Relaxed structures from a DFT study of a Mo vacancy near the interface of h-BN on monolayer MoS2

They can include metastable forms and reference structures, such as a clean host or a free molecule. Learned potentials proposed many of the starting structures, and made any amorphous part.

A periodic cell (B126Mo25N126S52, charge -2), relaxed in r2SCAN+rVV10:
329
Lattice="11.4384 0 0 0 19.8119 0 0 0 16.3476" pbc="T T T"
S 11.192 9.517 1.34
S 2.471 0.414 1.521
S 10.826 1.166 1.521
S 7.738 1.949 1.521
S 4.665 2.731 1.525
S 1.593 3.427 1.523
S 9.943 4.185 1.519
S 6.875 5.015 1.528
S 3.783 5.811 1.535
S 9.128 7.269 1.544
S 6.035 8.09 1.534
S 5.293 11.158 1.466
S 10.397 12.715 1.549
S 7.344 13.463 1.518
S 4.236 14.138 1.534
S 1.167 14.89 1.526
S 9.506 15.737 1.517
S 6.421 16.463 1.518
S 3.355 17.19 1.524
S 0.278 17.954 1.523
S 8.616 18.737 1.52
S 5.539 19.492 1.523
S 0.725 6.433 1.551
S 2.874 8.896 1.62
S 8.31 10.382 1.555
S 2.024 11.742 1.626
Mo 9.059 0.685 3.08
Mo 5.981 1.454 3.08
Mo 2.915 2.18 3.08
Mo 11.267 2.927 3.08
Mo 8.18 3.715 3.08
Mo 5.104 4.515 3.08
Mo 2.01 5.211 3.08
Mo 10.438 5.944 3.08
Mo 7.346 6.788 3.08
Mo 4.265 7.565 3.08
Mo 9.607 9.055 3.08
Mo 1.133 9.918 3.08
Mo 6.535 9.884 3.08
Mo 3.649 10.675 3.08
Mo 8.697 12.228 3.08
Mo 5.62 12.912 3.08
Mo 2.47 13.633 3.08
Mo 10.815 14.456 3.08
Mo 7.757 15.229 3.08
Mo 4.678 15.931 3.08
Mo 1.597 16.679 3.08
Mo 9.944 17.489 3.08
Mo 6.859 18.23 3.08
Mo 3.788 18.967 3.08
Mo 0.714 19.721 3.08
S 2.874 8.896 4.539
S 2.025 11.742 4.534
S 2.471 0.414 4.638
S 10.826 1.166 4.638
S 7.738 1.949 4.638
S 4.665 2.731 4.634
S 1.593 3.427 4.637
S 9.943 4.185 4.64
S 6.875 5.015 4.631
S 3.783 5.811 4.624
S 0.725 6.433 4.608
S 9.128 7.269 4.615
S 6.035 8.09 4.625
S 8.31 10.382 4.604
S 10.397 12.715 4.611
S 7.344 13.463 4.641
S 4.236 14.138 4.626
S 1.167 14.89 4.633
S 9.506 15.737 4.643
S 6.421 16.463 4.641
S 3.355 17.19 4.635
S 0.278 17.954 4.637
S 8.616 18.737 4.64
S 5.539 19.492 4.636
S 5.293 11.158 4.693
S 11.192 9.516 4.82
N 1.14 1.585 7.949
B 0.595 5.361 7.948
B 2.229 7.246 7.941
B 3.862 9.133 7.944
B 5.497 11.02 7.949
B 7.949 17.15 7.942
B 5.497 17.622 7.944
N 6.859 18.095 7.934
B 4.681 0.17 7.963
N 8.493 0.171 7.968
B 2.229 0.641 7.953
N 6.043 0.643 7.982
N 3.591 1.114 7.968
B 11.216 1.114 7.956
B 8.765 1.587 7.995
B 6.315 2.058 8.02
N 10.127 2.058 7.984
B 3.864 2.53 7.988
N 7.676 2.53 8.041
B 1.412 3.002 7.95
N 5.226 3.001 8.037
N 2.775 3.472 7.975
B 10.399 3.474 7.986
N 0.322 3.944 7.959
B 7.948 3.945 8.049
B 5.498 4.416 8.042
N 9.309 4.416 8.031
B 3.046 4.888 7.975
N 4.409 5.358 8.015
N 1.958 5.83 7.952
B 9.582 5.832 8.005
B 7.131 6.302 8.031
N 10.943 6.303 7.973
B 4.68 6.774 7.986
N 8.492 6.774 8.019
N 6.042 7.245 8.006
N 3.592 7.717 7.951
B 11.216 7.718 7.96
N 1.14 8.189 7.951
B 8.766 8.189 7.984
B 6.314 8.661 7.966
N 10.127 8.661 7.984
N 7.676 9.132 7.968
B 1.413 9.605 7.967
N 5.225 9.604 7.951
N 2.774 10.077 7.968
B 10.401 10.077 7.982
N 0.324 10.549 8.006
B 7.95 10.548 7.957
N 9.312 11.02 7.982
B 3.045 11.492 7.984
N 6.86 11.492 7.954
B 0.596 11.963 8.023
N 4.408 11.964 7.977
N 1.958 12.436 8.032
B 9.585 12.435 7.993
B 7.133 12.906 7.957
N 10.946 12.906 8.046
B 4.679 13.378 7.983
N 8.495 13.378 7.983
B 2.229 13.849 8.042
N 6.042 13.85 7.965
N 3.59 14.322 8.026
B 11.217 14.319 8.044
B 8.767 14.791 7.978
B 6.314 15.264 7.952
N 10.128 15.264 8.02
B 3.862 15.735 8
N 7.677 15.736 7.95
B 1.411 16.206 8.035
N 5.224 16.208 7.963
N 2.773 16.679 8.018
B 10.4 16.677 7.997
N 0.323 17.15 8.018
N 9.311 17.622 7.962
B 3.045 18.093 7.976
B 0.595 18.565 7.977
N 4.407 18.567 7.956
N 1.956 19.037 7.97
B 9.582 19.038 7.958
B 7.132 19.511 7.956
N 10.944 19.51 7.963
N 6.859 4.887 8.069
N 1.14 14.793 8.069
N 4.681 0.17 11.254
B 8.494 0.17 11.254
N 2.23 0.641 11.254
B 6.043 0.641 11.254
B 3.592 1.113 11.254
N 11.218 1.113 11.254
B 1.141 1.585 11.254
N 8.767 1.584 11.254
N 6.315 2.056 11.254
B 10.128 2.057 11.254
N 3.864 2.528 11.254
B 7.677 2.528 11.254
N 1.413 3 11.254
B 5.226 3 11.254
B 2.775 3.472 11.254
N 10.401 3.471 11.254
B 0.324 3.944 11.254
N 7.949 3.943 11.254
N 5.498 4.415 11.254
B 9.311 4.415 11.254
N 3.047 4.887 11.253
B 6.86 4.887 11.254
N 0.596 5.358 11.253
B 4.409 5.359 11.254
B 1.957 5.831 11.253
N 9.583 5.83 11.253
N 7.132 6.302 11.254
B 10.945 6.302 11.253
N 4.681 6.774 11.253
B 8.494 6.774 11.253
N 2.23 7.245 11.253
B 6.043 7.245 11.253
B 3.591 7.717 11.253
N 11.217 7.717 11.253
B 1.14 8.189 11.253
N 8.766 8.189 11.253
N 6.315 8.66 11.253
B 10.128 8.661 11.253
N 3.864 9.132 11.253
B 7.677 9.132 11.253
N 1.413 9.604 11.253
B 5.225 9.604 11.253
B 2.774 10.075 11.253
N 10.4 10.075 11.253
B 0.324 10.547 11.253
N 7.949 10.547 11.253
N 5.498 11.019 11.253
B 9.311 11.019 11.253
N 3.047 11.49 11.253
B 6.859 11.49 11.253
N 0.596 11.962 11.253
B 4.408 11.962 11.253
B 1.957 12.434 11.253
N 9.583 12.434 11.253
N 7.132 12.905 11.253
B 10.945 12.905 11.253
N 4.681 13.377 11.253
B 8.494 13.377 11.253
N 2.23 13.849 11.254
B 6.043 13.848 11.253
B 3.591 14.32 11.254
N 11.217 14.321 11.253
B 1.14 14.792 11.254
N 8.766 14.793 11.253
N 6.315 15.264 11.253
B 10.128 15.264 11.254
N 3.864 15.736 11.254
B 7.677 15.735 11.254
N 1.413 16.208 11.254
B 5.226 16.207 11.254
B 2.775 16.679 11.254
N 10.4 16.68 11.254
B 0.324 17.151 11.254
N 7.949 17.151 11.254
N 5.498 17.623 11.254
B 9.311 17.622 11.254
N 3.047 18.095 11.254
B 6.86 18.094 11.254
N 0.596 18.567 11.254
B 4.409 18.566 11.254
B 1.958 19.038 11.254
N 9.584 19.038 11.254
N 7.132 19.51 11.254
B 10.945 19.51 11.254
N 6.859 4.887 14.438
N 1.14 14.793 14.438
B 4.68 0.171 14.545
N 8.493 0.171 14.539
N 6.042 0.643 14.525
N 3.591 1.114 14.539
B 8.765 1.587 14.512
B 6.315 2.058 14.487
N 10.126 2.058 14.523
B 3.864 2.53 14.519
N 7.676 2.53 14.466
N 5.226 3.001 14.47
N 2.775 3.472 14.532
B 10.399 3.474 14.521
N 0.322 3.944 14.548
B 7.948 3.945 14.458
B 5.497 4.416 14.465
N 9.309 4.416 14.476
B 3.046 4.888 14.532
N 4.409 5.358 14.492
B 9.582 5.832 14.502
B 7.131 6.303 14.476
N 10.942 6.303 14.534
B 4.68 6.774 14.52
N 8.492 6.774 14.488
N 6.042 7.245 14.501
B 11.216 7.718 14.546
B 8.765 8.19 14.522
B 6.314 8.661 14.541
N 10.126 8.661 14.522
N 7.676 9.133 14.539
B 1.412 9.605 14.54
N 2.774 10.077 14.539
B 10.401 10.077 14.524
N 0.324 10.549 14.501
B 7.95 10.549 14.549
N 9.311 11.02 14.524
B 3.045 11.492 14.523
B 0.596 11.963 14.483
N 4.407 11.964 14.53
N 1.957 12.436 14.475
B 9.585 12.435 14.514
B 7.133 12.907 14.549
N 10.946 12.906 14.461
B 4.679 13.378 14.524
N 8.494 13.378 14.524
B 2.228 13.849 14.464
N 6.041 13.85 14.542
N 3.59 14.322 14.481
B 11.217 14.319 14.463
B 8.767 14.792 14.529
N 10.128 15.264 14.486
B 3.862 15.736 14.507
B 1.411 16.206 14.472
N 5.223 16.208 14.544
N 2.772 16.68 14.489
B 10.4 16.678 14.511
N 0.322 17.15 14.489
N 9.31 17.622 14.545
B 3.045 18.094 14.531
B 0.594 18.565 14.53
N 1.956 19.038 14.537
B 9.582 19.038 14.55
N 10.944 19.51 14.544
B 2.229 0.641 14.554
B 11.216 1.114 14.551
N 1.139 1.585 14.558
B 1.412 3.002 14.557
B 0.595 5.361 14.559
N 1.957 5.83 14.555
B 2.229 7.247 14.566
N 3.591 7.717 14.556
N 1.14 8.19 14.556
B 3.862 9.134 14.562
N 5.225 9.605 14.556
B 5.497 11.02 14.557
N 6.86 11.492 14.553
B 6.314 15.264 14.555
N 7.676 15.736 14.556
B 7.949 17.151 14.566
B 5.496 17.623 14.563
N 6.859 18.096 14.573
N 4.407 18.567 14.551
B 7.131 19.511 14.551

A periodic cell (B126Mo25N126S52, charge -1, net moment 1 μB), relaxed in r2SCAN+rVV10:
329
Lattice="11.4384 0 0 0 19.8119 0 0 0 16.3476" pbc="T T T"
S 1.389 0.011 1.523
S 9.744 0.76 1.519
S 6.661 1.542 1.523
S 3.592 2.331 1.526
S 0.51 3.021 1.529
S 8.856 3.79 1.53
S 5.799 4.618 1.525
S 2.684 5.396 1.543
S 11.056 5.991 1.503
S 8.078 6.901 1.545
S 4.981 7.659 1.527
S 1.921 8.425 1.523
S 10.167 9.221 1.525
S 7.116 9.97 1.524
S 4.06 10.718 1.529
S 0.957 11.438 1.53
S 9.309 12.248 1.528
S 6.234 13.002 1.518
S 3.148 13.744 1.523
S 0.075 14.5 1.524
S 8.427 15.275 1.521
S 5.342 16.033 1.524
S 2.266 16.786 1.523
S 10.629 17.541 1.524
S 7.543 18.31 1.523
S 4.462 19.08 1.524
Mo 7.984 0.269 3.08
Mo 4.903 1.045 3.08
Mo 1.839 1.779 3.08
Mo 10.182 2.521 3.08
Mo 7.094 3.313 3.079
Mo 4.03 4.116 3.079
Mo 0.911 4.812 3.077
Mo 9.364 5.552 3.082
Mo 6.291 6.387 3.08
Mo 3.19 7.214 3.079
Mo 8.482 8.746 3.081
Mo 5.379 9.446 3.08
Mo 2.303 10.179 3.079
Mo 10.621 10.957 3.082
Mo 7.548 11.742 3.08
Mo 4.486 12.497 3.08
Mo 1.394 13.227 3.08
Mo 9.749 14.018 3.08
Mo 6.669 14.771 3.08
Mo 3.585 15.521 3.08
Mo 0.511 16.276 3.08
Mo 8.866 17.045 3.08
Mo 5.782 17.809 3.08
Mo 2.706 18.56 3.08
Mo 11.067 19.314 3.08
S 1.389 0.011 4.638
S 9.744 0.76 4.641
S 6.661 1.542 4.636
S 3.592 2.332 4.633
S 0.51 3.024 4.63
S 8.855 3.788 4.63
S 5.799 4.617 4.633
S 2.682 5.396 4.614
S 8.077 6.901 4.617
S 4.98 7.658 4.632
S 1.918 8.421 4.633
S 10.166 9.225 4.639
S 7.116 9.97 4.637
S 4.059 10.718 4.631
S 0.958 11.437 4.631
S 9.308 12.249 4.633
S 6.234 13.002 4.642
S 3.148 13.744 4.638
S 0.075 14.5 4.637
S 8.427 15.275 4.639
S 5.342 16.033 4.637
S 2.265 16.786 4.638
S 10.629 17.541 4.637
S 7.543 18.31 4.637
S 4.462 19.08 4.636
S 11.054 5.992 4.655
B 0.104 1.243 7.931
N 1.467 1.714 7.934
N 10.453 2.187 7.937
B 5.824 4.546 7.947
B 6.642 8.79 7.947
N 5.551 9.733 7.931
B 5.824 11.148 7.93
N 7.186 11.621 7.935
N 4.735 12.093 7.94
N 11.27 19.639 7.938
B 5.006 0.299 8.015
N 8.818 0.299 7.984
B 2.556 0.771 7.959
N 6.368 0.77 8.014
N 3.918 1.242 7.979
B 9.091 1.715 7.956
B 6.64 2.186 7.971
B 4.189 2.658 7.958
N 8.002 2.657 7.959
B 1.738 3.132 7.952
N 5.551 3.129 7.955
N 3.1 3.602 7.957
B 10.727 3.604 7.962
N 0.65 4.074 7.979
B 8.276 4.074 7.96
N 9.637 4.545 7.984
B 3.372 5.019 7.972
N 7.186 5.017 7.954
B 0.921 5.491 8.016
N 4.734 5.489 7.957
N 2.283 5.961 8.016
B 9.911 5.961 8.015
B 7.46 6.433 7.968
B 5.006 6.905 7.958
N 8.821 6.903 8.011
B 2.554 7.377 8.016
N 6.37 7.375 7.954
N 3.917 7.847 7.983
B 9.094 8.318 8.009
B 4.189 9.261 7.958
N 8.004 9.261 7.971
B 1.738 9.732 8.011
N 3.099 10.205 7.976
B 10.726 10.203 8.01
N 0.649 10.676 8.008
B 8.277 10.676 7.957
N 9.637 11.148 7.98
B 3.372 11.619 7.953
B 0.921 12.089 7.968
N 2.283 12.563 7.957
B 9.909 12.562 7.961
B 7.458 13.036 7.959
N 11.271 13.035 7.956
B 5.007 13.508 7.97
N 8.82 13.508 7.965
B 2.556 13.978 7.963
N 6.369 13.98 7.989
B 0.105 14.45 7.951
N 3.918 14.451 7.99
N 1.467 14.922 7.959
B 9.091 14.923 7.982
B 6.641 15.395 8.028
N 10.453 15.395 7.965
B 4.191 15.866 8.023
N 8.002 15.867 8.027
B 1.74 16.337 7.974
N 3.101 16.809 8.014
B 10.725 16.809 7.968
N 0.649 17.281 7.96
B 8.274 17.281 8.028
N 9.635 17.753 7.992
B 3.374 18.224 8.014
B 0.922 18.696 7.953
N 2.284 19.167 7.974
B 9.908 19.168 7.969
B 7.457 19.639 8.021
N 11.272 6.432 8.058
B 0.105 7.847 8.058
N 1.466 8.319 8.056
N 10.454 8.79 8.053
N 5.552 16.338 8.06
B 5.824 17.752 8.062
N 7.185 18.224 8.059
N 4.734 18.695 8.05
N 5.007 0.299 11.254
B 8.82 0.299 11.254
N 2.556 0.77 11.254
B 6.369 0.771 11.254
N 0.105 1.242 11.254
B 3.918 1.242 11.254
B 1.467 1.714 11.253
N 9.092 1.714 11.253
N 6.641 2.186 11.253
B 10.454 2.186 11.253
N 4.19 2.657 11.253
B 8.003 2.658 11.253
N 1.739 3.128 11.253
B 5.552 3.129 11.253
B 3.101 3.601 11.253
N 10.726 3.6 11.253
B 0.65 4.073 11.253
N 8.275 4.072 11.253
N 5.824 4.544 11.253
B 9.637 4.545 11.253
N 3.373 5.015 11.253
B 7.186 5.016 11.253
N 0.922 5.487 11.253
B 4.735 5.487 11.253
B 2.284 5.959 11.253
N 9.909 5.959 11.253
N 7.458 6.431 11.253
B 11.271 6.431 11.253
N 5.007 6.902 11.253
B 8.82 6.902 11.253
N 2.556 7.374 11.253
B 6.369 7.374 11.253
N 0.105 7.846 11.253
B 3.917 7.846 11.253
B 1.466 8.317 11.253
N 9.092 8.318 11.253
N 6.641 8.789 11.253
B 10.454 8.789 11.253
N 4.19 9.261 11.253
B 8.003 9.261 11.254
N 1.739 9.733 11.253
B 5.552 9.732 11.254
B 3.1 10.204 11.253
N 10.726 10.205 11.254
B 0.65 10.676 11.254
N 8.275 10.676 11.254
N 5.824 11.148 11.254
B 9.637 11.147 11.254
N 3.373 11.62 11.254
B 7.186 11.619 11.254
N 0.922 12.091 11.254
B 4.735 12.091 11.254
B 2.284 12.563 11.254
N 9.909 12.563 11.254
N 7.458 13.034 11.254
B 11.271 13.034 11.254
N 5.007 13.506 11.254
B 8.82 13.506 11.254
N 2.556 13.978 11.254
B 6.369 13.978 11.254
N 0.105 14.45 11.254
B 3.918 14.45 11.254
B 1.467 14.921 11.254
N 9.093 14.921 11.254
N 6.642 15.393 11.254
B 10.454 15.393 11.254
N 4.19 15.865 11.254
B 8.003 15.865 11.254
N 1.739 16.337 11.254
B 5.552 16.337 11.254
B 3.101 16.808 11.254
N 10.727 16.808 11.254
B 0.65 17.28 11.254
N 8.276 17.28 11.254
N 5.824 17.752 11.254
B 9.637 17.752 11.254
N 3.373 18.224 11.254
B 7.186 18.224 11.254
N 0.922 18.695 11.254
B 4.735 18.695 11.254
B 2.284 19.167 11.254
N 9.91 19.167 11.254
N 7.459 19.639 11.254
B 11.271 19.639 11.254
N 11.272 6.432 14.448
B 0.105 7.847 14.449
N 1.466 8.318 14.45
N 5.552 16.337 14.448
B 5.824 17.752 14.445
N 7.185 18.224 14.448
B 5.006 0.298 14.492
N 8.818 0.298 14.524
B 2.556 0.77 14.548
N 6.368 0.77 14.493
N 3.918 1.241 14.528
B 6.64 2.185 14.535
B 4.189 2.658 14.549
N 8.002 2.657 14.548
N 3.1 3.602 14.549
B 10.726 3.603 14.544
N 0.65 4.074 14.528
B 8.276 4.074 14.546
N 9.637 4.545 14.521
B 3.372 5.018 14.534
B 0.921 5.49 14.49
N 4.734 5.488 14.549
N 2.283 5.961 14.489
B 9.911 5.961 14.491
B 7.46 6.432 14.539
B 5.006 6.904 14.548
N 8.821 6.903 14.496
B 2.554 7.376 14.49
N 3.917 7.847 14.523
B 9.094 8.318 14.498
N 10.454 8.789 14.455
B 4.189 9.261 14.548
N 8.004 9.261 14.537
B 1.738 9.731 14.496
N 3.1 10.205 14.531
B 10.726 10.202 14.498
N 0.649 10.675 14.5
N 9.637 11.148 14.528
B 0.921 12.089 14.54
B 9.909 12.562 14.547
B 7.458 13.035 14.548
B 5.007 13.507 14.537
N 8.82 13.508 14.543
B 2.556 13.978 14.544
N 6.369 13.98 14.519
N 3.918 14.451 14.518
N 1.467 14.922 14.549
B 9.091 14.922 14.526
B 6.641 15.394 14.48
N 10.453 15.394 14.543
B 4.191 15.865 14.485
N 8.002 15.866 14.481
B 1.74 16.337 14.534
N 3.101 16.808 14.493
B 10.725 16.809 14.54
N 0.649 17.28 14.548
B 8.274 17.281 14.479
N 9.635 17.752 14.515
B 3.374 18.223 14.493
N 4.734 18.695 14.457
N 2.284 19.166 14.534
B 9.908 19.167 14.538
B 7.457 19.639 14.486
B 0.104 1.243 14.576
N 1.467 1.714 14.573
B 9.091 1.714 14.551
N 10.453 2.186 14.57
B 1.738 3.131 14.554
N 5.551 3.129 14.552
B 5.824 4.545 14.559
N 7.186 5.016 14.552
N 6.37 7.374 14.553
B 6.642 8.79 14.56
N 5.551 9.733 14.576
B 8.277 10.675 14.551
B 5.824 11.148 14.578
B 3.372 11.618 14.554
N 7.186 11.62 14.572
N 4.735 12.092 14.568
N 2.283 12.563 14.55
N 11.271 13.034 14.552
B 0.105 14.449 14.556
B 0.922 18.695 14.554
N 11.27 19.638 14.569

A periodic cell (B126Mo25N126S52, charge -1, net moment 1 μB), relaxed in r2SCAN+rVV10:
329
Lattice="11.4384 0 0 0 19.8119 0 0 0 16.3476" pbc="T T T"
S 11.207 9.382 1.34
S 2.491 0.275 1.521
S 10.845 1.029 1.52
S 7.757 1.812 1.521
S 4.685 2.592 1.523
S 1.612 3.286 1.523
S 9.961 4.05 1.521
S 6.891 4.875 1.529
S 3.801 5.677 1.539
S 0.745 6.282 1.538
S 9.144 7.126 1.539
S 6.056 7.95 1.528
S 5.308 11.011 1.467
S 10.387 12.594 1.527
S 7.355 13.319 1.52
S 4.259 13.996 1.528
S 1.183 14.736 1.534
S 9.516 15.601 1.517
S 6.435 16.323 1.519
S 3.368 17.049 1.523
S 0.297 17.814 1.521
S 8.633 18.6 1.52
S 5.558 19.353 1.522
S 2.892 8.752 1.615
S 8.33 10.237 1.554
S 2.046 11.602 1.615
Mo 9.078 0.548 3.079
Mo 6 1.316 3.079
Mo 2.938 2.042 3.079
Mo 11.287 2.789 3.08
Mo 8.198 3.579 3.08
Mo 5.12 4.375 3.08
Mo 2.014 5.074 3.08
Mo 10.449 5.813 3.08
Mo 7.362 6.653 3.08
Mo 4.293 7.436 3.08
Mo 9.641 8.908 3.08
Mo 6.551 9.734 3.08
Mo 1.161 9.776 3.079
Mo 3.661 10.53 3.08
Mo 8.705 12.085 3.08
Mo 5.633 12.767 3.08
Mo 2.509 13.478 3.08
Mo 10.811 14.309 3.08
Mo 7.77 15.087 3.08
Mo 4.689 15.789 3.079
Mo 1.611 16.536 3.079
Mo 9.963 17.352 3.079
Mo 6.876 18.092 3.079
Mo 3.807 18.826 3.079
Mo 0.733 19.582 3.079
S 2.891 8.751 4.544
S 2.045 11.602 4.544
S 2.491 0.275 4.638
S 10.845 1.029 4.639
S 7.757 1.812 4.638
S 4.685 2.591 4.636
S 1.612 3.285 4.636
S 9.961 4.05 4.638
S 6.891 4.875 4.631
S 3.801 5.677 4.621
S 0.745 6.28 4.624
S 9.143 7.126 4.621
S 6.056 7.95 4.632
S 8.33 10.237 4.606
S 10.386 12.595 4.634
S 7.354 13.319 4.64
S 4.258 13.996 4.632
S 1.183 14.736 4.626
S 9.516 15.601 4.642
S 6.434 16.324 4.64
S 3.368 17.049 4.636
S 0.297 17.814 4.638
S 8.633 18.601 4.639
S 5.558 19.353 4.637
S 5.307 11.011 4.693
S 11.208 9.382 4.819
N 1.135 1.627 7.949
B 7.944 17.193 7.949
B 5.492 17.666 7.944
N 6.854 18.138 7.929
B 7.127 19.553 7.943
B 4.675 0.213 7.954
N 8.489 0.213 7.953
B 2.224 0.684 7.958
N 6.038 0.686 7.961
N 3.586 1.156 7.962
B 11.211 1.156 7.955
B 8.76 1.629 7.977
B 6.31 2.101 8.001
N 10.122 2.1 7.969
B 3.859 2.572 7.984
N 7.671 2.572 8.016
B 1.407 3.044 7.951
N 5.221 3.044 8.024
N 2.77 3.515 7.974
B 10.394 3.516 7.976
N 0.318 3.987 7.955
B 7.944 3.988 8.036
B 5.493 4.459 8.041
N 9.305 4.459 8.017
B 3.042 4.931 7.983
B 0.59 5.403 7.951
N 4.404 5.401 8.024
N 1.953 5.873 7.961
B 9.578 5.874 8.005
B 7.126 6.345 8.041
N 10.938 6.345 7.973
B 4.675 6.817 8.004
N 8.487 6.817 8.024
B 2.224 7.288 7.951
N 6.037 7.288 8.023
N 3.587 7.759 7.964
B 11.212 7.761 7.964
N 1.135 8.232 7.951
B 8.761 8.232 7.994
B 6.309 8.703 7.984
N 10.121 8.704 7.984
B 3.858 9.175 7.952
N 7.671 9.175 7.979
B 1.408 9.648 7.96
N 5.22 9.646 7.96
N 2.769 10.119 7.958
B 10.396 10.119 7.978
N 0.319 10.591 7.987
B 7.945 10.591 7.964
B 5.493 11.062 7.951
N 9.306 11.063 7.978
B 3.041 11.534 7.969
N 6.855 11.534 7.954
B 0.591 12.006 8.008
N 4.403 12.006 7.963
N 1.953 12.479 8.009
B 9.58 12.478 7.991
B 7.128 12.949 7.958
N 10.941 12.949 8.036
B 4.675 13.421 7.974
N 8.49 13.421 7.983
B 2.224 13.892 8.031
N 6.037 13.893 7.959
N 3.586 14.365 8.012
B 11.213 14.363 8.046
B 8.762 14.835 7.987
B 6.31 15.307 7.955
N 10.123 15.307 8.03
B 3.857 15.779 8
N 7.672 15.779 7.957
B 1.407 16.25 8.045
N 5.219 16.251 7.962
N 2.768 16.722 8.024
B 10.395 16.721 8.013
N 0.318 17.193 8.035
N 9.306 17.665 7.972
B 3.04 18.137 7.984
B 0.59 18.608 7.993
N 4.402 18.609 7.953
N 1.951 19.08 7.981
B 9.578 19.08 7.961
N 10.939 19.552 7.97
N 6.854 4.93 8.065
N 1.135 14.836 8.066
N 4.676 0.213 11.253
B 8.489 0.213 11.253
N 2.225 0.685 11.253
B 6.037 0.685 11.253
B 3.586 1.157 11.253
N 11.212 1.156 11.253
B 1.135 1.629 11.253
N 8.761 1.628 11.253
N 6.31 2.1 11.253
B 10.123 2.1 11.253
N 3.858 2.571 11.253
B 7.672 2.572 11.253
N 1.407 3.043 11.253
B 5.22 3.044 11.253
B 2.769 3.515 11.253
N 10.395 3.515 11.254
B 0.318 3.987 11.254
N 7.944 3.986 11.254
N 5.492 4.458 11.254
B 9.306 4.459 11.254
N 3.041 4.93 11.254
B 6.854 4.93 11.254
N 0.59 5.402 11.254
B 4.403 5.402 11.254
B 1.952 5.874 11.254
N 9.578 5.874 11.254
N 7.127 6.345 11.254
B 10.94 6.346 11.254
N 4.675 6.817 11.254
B 8.488 6.817 11.254
N 2.224 7.289 11.254
B 6.037 7.289 11.254
B 3.586 7.76 11.254
N 11.212 7.76 11.254
B 1.135 8.232 11.254
N 8.761 8.232 11.254
N 6.309 8.704 11.254
B 10.123 8.704 11.254
N 3.859 9.175 11.254
B 7.671 9.176 11.254
N 1.407 9.647 11.254
B 5.22 9.647 11.254
B 2.769 10.119 11.254
N 10.395 10.119 11.254
B 0.318 10.591 11.254
N 7.944 10.591 11.254
N 5.493 11.062 11.254
B 9.305 11.062 11.254
N 3.042 11.534 11.254
B 6.854 11.534 11.254
N 0.59 12.006 11.254
B 4.403 12.005 11.254
B 1.952 12.477 11.254
N 9.578 12.477 11.254
N 7.126 12.949 11.254
B 10.939 12.949 11.254
N 4.676 13.421 11.254
B 8.488 13.42 11.254
N 2.225 13.893 11.254
B 6.037 13.892 11.254
B 3.586 14.364 11.254
N 11.212 14.364 11.254
B 1.135 14.836 11.254
N 8.76 14.836 11.254
N 6.31 15.308 11.253
B 10.123 15.307 11.254
N 3.859 15.78 11.253
B 7.671 15.779 11.253
N 1.408 16.251 11.253
B 5.22 16.251 11.253
B 2.769 16.723 11.253
N 10.395 16.723 11.253
B 0.318 17.195 11.253
N 7.944 17.195 11.253
N 5.493 17.666 11.253
B 9.306 17.666 11.253
N 3.042 18.138 11.253
B 6.854 18.138 11.253
N 0.591 18.61 11.253
B 4.403 18.61 11.253
B 1.952 19.082 11.253
N 9.578 19.081 11.253
N 7.127 19.553 11.253
B 10.94 19.553 11.253
N 6.854 4.93 14.442
N 1.135 14.836 14.441
B 2.224 0.684 14.548
N 6.037 0.685 14.545
N 3.586 1.156 14.544
B 8.76 1.629 14.529
B 6.309 2.101 14.505
N 10.121 2.1 14.537
B 3.859 2.572 14.523
N 7.671 2.572 14.49
N 5.221 3.043 14.482
N 2.77 3.515 14.533
B 10.394 3.516 14.531
B 7.943 3.988 14.47
B 5.493 4.459 14.466
N 9.304 4.459 14.49
B 3.041 4.931 14.524
N 4.403 5.401 14.483
N 1.952 5.873 14.547
B 9.577 5.874 14.503
B 7.126 6.345 14.467
N 10.938 6.345 14.535
B 4.675 6.816 14.504
N 8.487 6.816 14.483
N 6.037 7.288 14.485
N 3.586 7.759 14.544
B 11.211 7.76 14.544
B 8.76 8.232 14.513
B 6.309 8.703 14.524
N 10.121 8.704 14.523
N 7.67 9.175 14.528
B 1.407 9.648 14.548
N 5.22 9.646 14.548
N 2.769 10.119 14.55
B 10.395 10.119 14.529
N 0.319 10.591 14.521
B 7.945 10.591 14.544
N 9.306 11.063 14.529
B 3.04 11.534 14.538
B 0.591 12.006 14.5
N 4.403 12.006 14.545
N 1.952 12.479 14.498
B 9.58 12.478 14.516
B 7.128 12.949 14.549
N 10.941 12.949 14.472
B 4.674 13.421 14.533
N 8.489 13.421 14.524
B 2.223 13.892 14.476
N 6.037 13.893 14.548
N 3.585 14.365 14.495
B 11.212 14.363 14.461
B 8.762 14.835 14.52
N 10.123 15.307 14.477
B 3.857 15.779 14.507
N 7.672 15.778 14.549
B 1.406 16.25 14.461
N 5.219 16.251 14.544
N 2.768 16.722 14.482
B 10.395 16.721 14.493
N 0.317 17.193 14.471
N 9.306 17.665 14.534
B 3.04 18.137 14.521
B 0.589 18.608 14.513
N 1.951 19.08 14.524
B 9.577 19.08 14.545
N 10.939 19.552 14.536
B 4.675 0.213 14.551
N 8.488 0.213 14.553
B 11.211 1.156 14.55
N 1.134 1.627 14.557
B 1.407 3.044 14.556
N 0.317 3.987 14.552
B 0.59 5.403 14.556
B 2.224 7.288 14.556
N 1.135 8.232 14.557
B 3.857 9.175 14.555
B 5.492 11.062 14.556
N 6.855 11.534 14.553
B 6.309 15.307 14.552
B 7.944 17.193 14.557
B 5.491 17.666 14.562
N 6.854 18.138 14.577
N 4.402 18.609 14.553
B 7.126 19.553 14.562
